Relaxed structures: R-3c Ga2O3(01-12) on P21 HfZrO4(001) [ferroelectric hafnia (100)]

1 cell of Ga2O3(01-12) on 1 of HfZrO4(001), with [2-1-10] along [100]; the film is strained by +1.1% and −4.9% in the plane and +2.2% along its normal. The learned potential PET-MAD placed the film on the substrate, for up to three pairs of terminations. DFT then relaxed up to 6 Å on each side of the interface, with the rest of the substrate held and the rest of the film rigid, and the same atoms of each slab alone.

The strained slab of R-3c Ga2O3(01-12) alone (20 Ga and 30 O atoms), relaxed in r2SCAN+rVV10:
50
Lattice="5.0394 0 0 0 5.0603 0 0 0 30.24" pbc="T T F"
O 4.357 0.757 6.611
O 3.263 3.288 6.611
Ga 2.736 1.552 7.027
Ga 4.883 4.082 7.027
O 1.583 0.205 7.636
O 0.997 2.735 7.637
Ga 0.068 1.303 8.467
Ga 2.512 3.833 8.467
O 3.325 2.002 8.881
O 4.294 4.533 8.881
O 0.793 1.169 10.259
O 1.786 3.698 10.259
Ga 2.546 1.875 10.618
Ga 0.033 4.405 10.617
O 3.547 0.49 11.423
O 4.071 3.021 11.423
Ga 0.035 1.635 12.208
Ga 2.544 4.165 12.208
O 1.796 2.339 12.533
O 0.783 4.869 12.534
O 4.315 1.48 13.984
O 3.304 4.01 13.984
Ga 2.554 2.184 14.309
Ga 0.024 4.715 14.309
O 1.554 0.799 15.115
O 1.025 3.329 15.114
Ga 0.024 1.943 15.919
Ga 2.554 4.473 15.919
O 4.316 0.117 16.244
O 3.303 2.647 16.245
O 0.784 1.788 17.695
O 1.795 4.319 17.695
Ga 2.544 2.493 18.02
Ga 0.034 5.022 18.02
O 3.545 1.107 18.825
O 4.074 3.637 18.826
Ga 0.032 2.249 19.624
Ga 2.546 4.78 19.625
O 0.793 0.431 19.978
O 1.787 2.959 19.976
O 4.291 2.116 21.365
O 3.328 4.645 21.365
Ga 0.073 0.293 21.773
Ga 2.505 2.823 21.772
O 1.588 1.389 22.606
O 0.993 3.919 22.605
Ga 2.743 0.051 23.217
Ga 4.875 2.582 23.217
O 4.364 0.847 23.647
O 3.255 3.378 23.649

The interface (20 Ga, 8 Hf, 62 O and 8 Zr atoms), relaxed in r2SCAN+rVV10:
98
Lattice="5.0394 0 0 0 5.0603 0 0 0 53.76" pbc="T T F"
O 0.007 1.216 7.359
O 2.485 3.902 7.549
Hf 1.207 2.496 8.288
Hf 3.809 0.032 8.471
O 2.71 1.572 9.155
O 0.101 3.769 9.396
O 0.096 1.246 9.942
O 2.776 4.206 10.284
Zr 3.832 2.51 10.899
Zr 1.189 0.005 11.19
O 2.172 1.769 11.78
O 4.861 3.786 12.214
O 4.843 1.26 12.518
O 2.172 4.335 12.996
Hf 1.163 2.516 13.518
Hf 3.87 5.046 13.854
O 2.861 1.805 14.376
O 0.201 3.782 14.902
O 0.192 1.254 15.071
O 2.894 4.362 15.614
Zr 3.859 2.51 16.145
Zr 1.175 5.04 16.475
O 2.14 1.832 17.005
O 4.842 3.784 17.548
O 4.833 1.252 17.718
O 2.173 4.335 18.243
Hf 1.164 2.516 18.765
Hf 3.871 5.046 19.101
O 2.862 1.805 19.623
O 0.202 3.782 20.148
O 0.193 1.254 20.318
O 2.895 4.362 20.861
Zr 3.86 2.51 21.391
Zr 1.176 5.04 21.722
O 2.141 1.832 22.252
O 4.859 3.784 22.742
O 4.86 1.245 23.061
O 2.207 4.281 23.456
Hf 1.188 2.538 24.047
Hf 3.832 5.031 24.354
O 2.819 1.697 24.913
O 0.08 3.755 25.279
O 0.24 1.234 25.833
O 2.658 4.155 26.063
Zr 3.836 2.584 26.608
Zr 1.229 0.019 27.174
O 2.856 1.272 27.74
O 4.798 3.808 27.857
O 0.799 0.762 29.12
O 1.842 3.403 29.365
Ga 2.479 1.606 29.615
Ga 0.061 4.066 29.718
O 3.552 0.189 30.404
O 4.068 2.667 30.424
Ga 2.52 3.851 31.177
Ga 5.007 1.3 31.272
O 1.732 1.986 31.55
O 0.749 4.557 31.575
O 4.246 1.153 33.021
O 3.246 3.682 32.975
Ga 2.484 1.862 33.313
Ga 4.999 4.384 33.333
O 1.49 0.472 34.13
O 0.965 3 34.124
Ga 4.998 1.616 34.924
Ga 2.489 4.146 34.924
O 3.237 2.32 35.25
O 4.25 4.85 35.249
O 0.718 1.461 36.7
O 1.73 3.991 36.7
Ga 2.478 2.166 37.025
Ga 5.008 4.695 37.025
O 3.479 0.78 37.83
O 4.009 3.31 37.831
Ga 5.008 1.923 38.635
Ga 2.478 4.454 38.635
O 0.717 0.098 38.961
O 1.731 2.628 38.96
O 4.249 1.769 40.411
O 3.238 4.299 40.411
Ga 2.489 2.473 40.736
Ga 4.998 5.004 40.736
O 1.489 1.088 41.542
O 0.96 3.618 41.541
Ga 5 2.231 42.341
Ga 2.486 4.761 42.34
O 4.241 0.41 42.692
O 3.248 2.942 42.694
O 0.743 2.096 44.081
O 1.706 4.627 44.081
Ga 4.96 0.274 44.488
Ga 2.527 2.804 44.489
O 3.447 1.37 45.321
O 4.042 3.901 45.322
Ga 2.29 0.033 45.933
Ga 0.158 2.562 45.933
O 0.67 0.829 46.366
O 1.779 3.358 46.363
